Relaxed structures: I41/a SrZnF4(001) on Pm-3m KMgF3(100)

1 cell of SrZnF4(001) on 2 of KMgF3(100), with [010] along [011]; the film is strained by +2.9% and +2.9% in the plane and −3.0% along its normal. The learned potential PET-MAD placed the film on the substrate, for up to three pairs of terminations. DFT then relaxed up to 6 Å on each side of the interface, with the rest of the substrate held and the rest of the film rigid, and the same atoms of each slab alone.

The interface (58 F, 10 K, 10 Mg, 7 Sr and 7 Zn atoms), relaxed in r2SCAN+rVV10:
92
Lattice="3.95 3.95 0 -3.95 3.95 0 0 0 51.84" pbc="T T F"
F 1.971 1.975 6.727
F 1.971 5.925 6.727
K -0.001 3.949 6.802
K 3.949 3.949 6.802
F -0.002 1.975 8.722
Mg 1.972 1.975 8.707
F -1.976 3.95 8.723
F 1.974 3.95 8.723
F -0.002 5.925 8.722
Mg 1.972 5.925 8.707
F 1.973 1.975 10.699
K -0.003 3.946 10.711
F 1.973 5.925 10.699
K -0.003 7.896 10.711
Mg -1.975 1.975 12.685
F 0 1.975 12.685
Mg 1.975 1.975 12.685
F -1.975 3.95 12.685
F 1.975 3.95 12.685
F 0 5.925 12.685
K 0 0 14.66
F -1.975 1.975 14.66
F 1.975 1.975 14.66
K 0 3.95 14.66
Mg -1.975 1.975 16.635
F 0 1.975 16.635
Mg 1.975 1.975 16.635
F -1.975 3.95 16.635
F 1.975 3.95 16.635
F 0 5.925 16.635
K 0 0 18.61
F -1.975 1.975 18.61
F 1.975 1.975 18.61
K 0 3.95 18.61
F 0 1.976 20.637
F -1.975 3.95 20.611
F 1.975 3.95 20.582
Mg -1.966 5.928 20.594
F 0 5.925 20.56
Mg 1.966 5.923 20.594
K -0.002 0.011 22.598
K 0.004 3.941 22.599
F 1.881 5.889 22.579
F -1.88 5.962 22.579
F -1.977 3.951 24.437
Mg -1.94 1.983 24.538
F 0 1.978 24.472
Mg 1.941 1.967 24.538
F 1.979 3.95 24.599
F 0 5.927 24.905
F 1.709 1.828 26.536
F -1.71 2.139 26.534
Zn 0.002 2.018 27.352
Sr -0.002 5.979 27.378
F -0.316 0.344 28.276
F 0.328 3.7 28.251
F -2.315 2.351 29.254
F -1.633 5.648 29.258
Zn -1.984 4.001 30.197
Sr 1.969 4 30.154
F 0.303 0.393 31.118
F -0.316 3.656 31.113
F 2.291 2.341 32.014
F 1.643 5.662 32.014
Sr -0.007 2.026 32.975
Zn -0.009 5.974 32.979
F -3.643 3.678 33.94
F -0.323 4.322 33.942
F -1.668 1.703 34.816
F 1.654 2.348 34.813
Sr -1.983 4.001 35.779
Zn 1.967 4 35.776
F 3.618 3.686 36.741
F 0.315 4.316 36.739
F 1.643 1.712 37.619
F -1.659 2.341 37.618
Zn -0.009 2.024 38.584
Sr -0.007 5.976 38.579
F -0.323 0.372 39.546
F 0.307 3.678 39.544
F -2.337 2.337 40.452
F -1.623 5.664 40.456
Zn -1.983 4.001 41.375
Sr 1.965 4 41.415
F 0.318 0.444 42.294
F -0.334 3.606 42.295
F 2.256 2.351 43.324
F 1.673 5.655 43.325
Sr -0.01 2.026 44.188
Zn -0.011 5.977 44.271
F -0.166 4.278 45.091
F 0.144 7.675 45.093

The strained slab of I41/a SrZnF4(001) alone (28 F, 7 Sr and 7 Zn atoms), relaxed in r2SCAN+rVV10:
42
Lattice="3.95 3.95 0 -3.95 3.95 0 0 0 32" pbc="T T F"
F 1.689 1.878 6.687
F -1.711 2.187 6.689
Zn -0.012 2.027 7.509
Sr -0.012 5.979 7.586
F -0.336 0.344 8.454
F 0.318 3.713 8.452
F -1.591 5.653 9.477
F 1.577 6.303 9.475
Zn -1.986 4.003 10.395
Sr 1.961 4.004 10.364
F 0.304 0.415 11.318
F -0.324 3.643 11.319
F 2.287 2.341 12.234
F 1.64 5.662 12.234
Sr -0.011 2.026 13.195
Zn -0.012 5.974 13.199
F -3.646 3.678 14.16
F -0.326 4.322 14.162
F -1.671 1.703 15.035
F 1.651 2.348 15.033
Sr -1.987 4.001 15.999
Zn 1.964 4.001 15.996
F 3.615 3.686 16.961
F 0.312 4.316 16.959
F 1.64 1.712 17.839
F -1.663 2.341 17.838
Zn -0.012 2.024 18.803
Sr -0.011 5.976 18.799
F -0.326 0.372 19.766
F 0.304 3.678 19.764
F -1.626 5.664 20.676
F 1.609 6.287 20.672
Zn -1.987 4.001 21.595
Sr 1.961 4 21.635
F 0.315 0.444 22.514
F -0.338 3.606 22.515
F 2.253 2.351 23.544
F 1.67 5.655 23.545
Sr -0.014 2.026 24.407
Zn -0.014 5.977 24.491
F -0.169 4.278 25.311
F 0.14 7.675 25.313

The interface (58 F, 10 K, 10 Mg, 7 Sr and 7 Zn atoms), relaxed in r2SCAN+rVV10:
92
Lattice="3.95 3.95 0 -3.95 3.95 0 0 0 51.84" pbc="T T F"
F -0.003 1.976 6.812
F -1.984 3.95 6.812
F 1.966 3.95 6.812
F -0.003 5.926 6.812
Mg 1.971 1.976 6.921
Mg 1.971 5.926 6.921
K -0.003 3.949 8.806
K 3.947 3.949 8.806
F 1.974 1.975 8.86
F 1.974 5.925 8.86
Mg -1.974 1.976 10.841
F -0.002 1.975 10.833
Mg 1.976 1.976 10.841
F -1.979 3.951 10.834
F 1.971 3.95 10.834
F -0.002 5.925 10.833
K 0 0 12.822
F -1.975 1.975 12.822
F 1.975 1.975 12.822
K 0 3.95 12.822
Mg -1.975 1.975 14.797
F 0 1.975 14.797
Mg 1.975 1.975 14.797
F -1.975 3.95 14.797
F 1.975 3.95 14.797
F 0 5.925 14.797
K 0 0 16.772
F -1.975 1.975 16.772
F 1.975 1.975 16.772
K 0 3.95 16.772
Mg -1.975 1.975 18.747
F 0 1.975 18.747
Mg 1.975 1.975 18.747
F -1.975 3.95 18.747
F 1.975 3.95 18.747
F 0 5.925 18.747
F -1.964 1.977 20.735
F 1.965 1.972 20.732
K -3.949 3.95 20.729
K 0.001 3.947 20.724
F -0.001 1.954 22.725
F -1.98 3.945 22.72
F 1.982 3.95 22.708
Mg -1.965 5.922 22.724
F 0.004 5.924 22.67
Mg 1.968 5.922 22.738
K 0.008 3.9 24.568
K 3.942 3.953 24.68
F 1.909 5.936 24.746
F -1.901 5.957 24.696
F 0.154 2.08 26.442
F -0.223 5.29 26.628
Zn -1.998 5.83 26.988
Sr 1.941 5.88 27.352
F 2.429 3.553 27.898
F -2.466 4.2 28.028
F -0.43 2.275 29.212
F 0.447 5.532 29.279
Sr -0.043 7.849 30.022
Zn -0.045 3.9 30.164
F 1.654 3.509 30.991
F -1.735 4.264 31.004
F -0.372 1.611 31.925
F 0.275 6.19 31.924
Sr -2.023 5.875 32.886
Zn 1.926 5.873 32.89
F -1.708 3.577 33.85
F 1.612 4.221 33.852
F 0.267 1.602 34.726
F -0.361 6.197 34.723
Sr -0.049 3.9 35.69
Zn -0.048 7.849 35.687
F 2.25 4.215 36.65
F -2.347 3.584 36.652
F 0.275 2.24 37.529
F -0.372 5.561 37.529
Zn -2.024 5.873 38.494
Sr 1.927 5.875 38.49
F 2.242 3.577 39.455
F -2.338 4.221 39.457
F -0.403 2.235 40.363
F 0.312 5.562 40.367
Zn -0.049 3.9 41.286
Sr 3.899 3.899 41.326
F 1.6 3.505 42.205
F -1.697 4.293 42.205
F -0.342 1.603 43.235
F 0.241 6.2 43.234
Sr 1.924 1.924 44.098
Zn 1.924 5.876 44.182
F -1.872 3.624 45.004
F 1.769 4.176 45.001
